Relaxed structures: P63/mmc InSe(0001) on C2/m As2Te3(100)

6 cells of InSe(0001) on 2 of As2Te3(100), with [11-20] along [010]; the film is strained by −0.1% and −4.2% in the plane and +1.4% along its normal. The learned potential PET-MAD placed the film on the substrate, for up to three pairs of terminations. DFT then relaxed up to 6 Å on each side of the interface, with the rest of the substrate held and the rest of the film rigid, and the same atoms of each slab alone.

The interface (32 As, 36 In, 36 Se and 48 Te atoms), relaxed in r2SCAN+rVV10:
152
Lattice="4.0217 0 0 0 20.045 0 0 0 67.2" pbc="T T F"
Te 2.009 5.13 6.694
Te 2.009 15.152 6.694
As 4.021 6.503 7.893
As 4.021 16.526 7.893
Te 4.013 1.828 8.107
Te 4.013 11.85 8.107
As 2.002 3.485 9.233
As 2.002 13.507 9.233
Te 2.004 8.779 9.541
Te 2.004 18.802 9.541
Te 4.019 5.363 10.258
Te 4.019 15.385 10.258
As 4.012 0.605 10.569
As 4.012 10.628 10.569
Te 2.004 2.265 11.688
Te 2.004 12.288 11.688
As 2.011 7.554 11.864
As 2.011 17.576 11.864
Te 0 8.959 13.071
Te 0 18.982 13.071
Te 0 4.615 14.062
Te 0 14.637 14.062
As 2.011 6.02 15.269
As 2.011 16.042 15.269
Te 2.011 1.298 15.445
Te 2.011 11.32 15.445
As 0 2.949 16.554
As 0 12.971 16.554
Te 0 8.182 16.824
Te 0 18.204 16.824
Te 2.011 4.8 17.612
Te 2.011 14.823 17.612
As 2.011 0.011 17.881
As 2.011 10.034 17.881
Te 0 1.662 18.991
Te 0 11.685 18.991
As 0 6.962 19.166
As 0 16.985 19.166
Te 2.011 8.367 20.373
Te 2.011 18.39 20.373
Te 2.011 4.023 21.365
Te 2.011 14.046 21.365
As 0 5.428 22.572
As 0 15.45 22.572
Te 0 0.706 22.748
Te 0 10.728 22.748
As 2.011 2.357 23.857
As 2.011 12.379 23.857
Te 2.011 7.59 24.127
Te 2.011 17.612 24.127
Te 0 4.208 24.914
Te 0 14.231 24.914
As 0 9.442 25.184
As 0 19.464 25.184
Te 2.011 1.07 26.293
Te 2.011 11.093 26.293
As 2.011 6.37 26.469
As 2.011 16.393 26.469
Te 0 7.775 27.676
Te 0 17.798 27.676
Te 0 3.431 28.668
Te 0 13.454 28.668
As 2.012 4.837 29.875
As 2.011 14.835 29.904
Te 2.016 0.159 30.003
Te 2.018 10.153 30.071
As 0.006 1.782 31.131
As 0.005 11.786 31.203
Te 0.005 7.022 31.376
Te 0.008 17.09 31.447
Te 2.015 3.597 32.198
Te 2.018 13.633 32.243
As 2.017 8.845 32.488
As 2.018 18.956 32.466
Te 0.008 0.533 33.612
Te 0.005 10.484 33.628
As 0.007 5.743 33.67
As 0.011 15.971 33.813
Te 2.016 7.108 34.9
Te 2.023 17.436 34.928
Se 2.128 2.109 37.922
Se 0.115 5.45 37.941
Se 0.128 12.132 37.935
Se 0.114 18.813 37.949
Se 2.142 8.829 37.995
Se 2.139 15.44 37.99
In 0.117 1.046 39.252
In 2.127 4.372 39.255
In 0.13 7.712 39.272
In 2.139 11.097 39.282
In 0.128 14.367 39.297
In 2.127 17.73 39.263
In 0.123 1.034 42.044
In 2.133 4.373 42.044
In 2.133 17.736 42.049
In 0.123 7.712 42.052
In 2.134 11.061 42.057
In 0.123 14.392 42.062
Se 2.134 2.107 43.363
Se 0.123 5.448 43.363
Se 2.134 8.789 43.363
Se 0.123 12.129 43.363
Se 2.134 15.47 43.363
Se 0.123 18.811 43.363
Se 0.126 1.036 46.511
Se 2.136 4.377 46.511
Se 0.126 7.718 46.511
Se 2.136 11.058 46.511
Se 0.126 14.399 46.511
Se 2.136 17.74 46.511
In 2.136 2.111 47.827
In 0.126 5.452 47.827
In 2.136 8.793 47.827
In 0.126 12.133 47.827
In 2.136 15.474 47.827
In 0.126 18.815 47.827
In 2.135 2.107 50.617
In 0.124 5.448 50.617
In 2.135 8.789 50.617
In 0.124 12.13 50.617
In 2.135 15.471 50.617
In 0.124 18.811 50.617
Se 0.125 1.034 51.931
Se 2.136 4.375 51.931
Se 0.125 7.715 51.931
Se 2.136 11.056 51.931
Se 0.125 14.397 51.931
Se 2.136 17.738 51.931
Se 2.134 2.098 55.095
Se 0.123 5.439 55.095
Se 2.134 8.78 55.095
Se 0.123 12.12 55.095
Se 2.134 15.461 55.095
Se 0.123 18.802 55.095
In 0.123 1.023 56.409
In 2.134 4.364 56.409
In 0.123 7.705 56.409
In 2.134 11.046 56.409
In 0.123 14.387 56.409
In 2.134 17.727 56.409
In 0.134 1.021 59.195
In 2.145 4.362 59.195
In 0.134 7.702 59.195
In 2.145 11.043 59.195
In 0.134 14.384 59.195
In 2.145 17.725 59.195
Se 2.145 2.099 60.509
Se 0.134 5.44 60.509
Se 2.145 8.781 60.509
Se 0.134 12.121 60.509
Se 2.145 15.462 60.509
Se 0.134 18.803 60.509

The strained slab of P63/mmc InSe(0001) alone (36 In and 36 Se atoms), relaxed in r2SCAN+rVV10:
72
Lattice="4.0217 0 0 0 20.045 0 0 0 35.84" pbc="T T F"
Se 2.14 2.106 6.64
Se 0.13 5.447 6.642
Se 2.14 8.787 6.641
Se 0.128 12.128 6.642
Se 2.139 15.468 6.641
Se 0.129 18.81 6.642
In 0.129 1.03 7.956
In 2.14 4.37 7.955
In 0.129 7.712 7.956
In 2.139 11.052 7.956
In 0.128 14.393 7.957
In 2.139 17.733 7.956
In 0.124 1.029 10.743
In 2.135 4.369 10.743
In 0.124 7.711 10.743
In 2.135 11.051 10.743
In 0.124 14.392 10.743
In 2.135 17.733 10.742
Se 2.135 2.104 12.054
Se 0.124 5.445 12.054
Se 2.135 8.786 12.054
Se 0.124 12.127 12.054
Se 2.135 15.468 12.054
Se 0.124 18.808 12.054
Se 0.127 1.034 15.202
Se 2.138 4.374 15.202
Se 0.127 7.715 15.202
Se 2.138 11.056 15.202
Se 0.127 14.397 15.202
Se 2.138 17.738 15.202
In 2.138 2.109 16.518
In 0.127 5.449 16.518
In 2.138 8.79 16.518
In 0.127 12.131 16.518
In 2.138 15.472 16.518
In 0.127 18.813 16.518
In 2.137 2.105 19.308
In 0.126 5.446 19.308
In 2.137 8.786 19.308
In 0.126 12.127 19.308
In 2.137 15.468 19.308
In 0.126 18.809 19.308
Se 0.127 1.031 20.622
Se 2.138 4.372 20.622
Se 0.127 7.713 20.622
Se 2.138 11.054 20.622
Se 0.127 14.394 20.622
Se 2.138 17.735 20.622
Se 2.135 2.095 23.786
Se 0.124 5.436 23.786
Se 2.135 8.777 23.786
Se 0.124 12.118 23.786
Se 2.135 15.459 23.786
Se 0.124 18.8 23.786
In 0.124 1.021 25.1
In 2.135 4.362 25.1
In 0.124 7.703 25.1
In 2.135 11.043 25.1
In 0.124 14.384 25.1
In 2.135 17.725 25.1
In 0.136 1.018 27.886
In 2.147 4.359 27.886
In 0.136 7.7 27.886
In 2.147 11.041 27.886
In 0.136 14.382 27.886
In 2.147 17.722 27.886
Se 2.146 2.096 29.2
Se 0.135 5.437 29.2
Se 2.146 8.778 29.2
Se 0.135 12.119 29.2
Se 2.146 15.46 29.2
Se 0.135 18.801 29.2
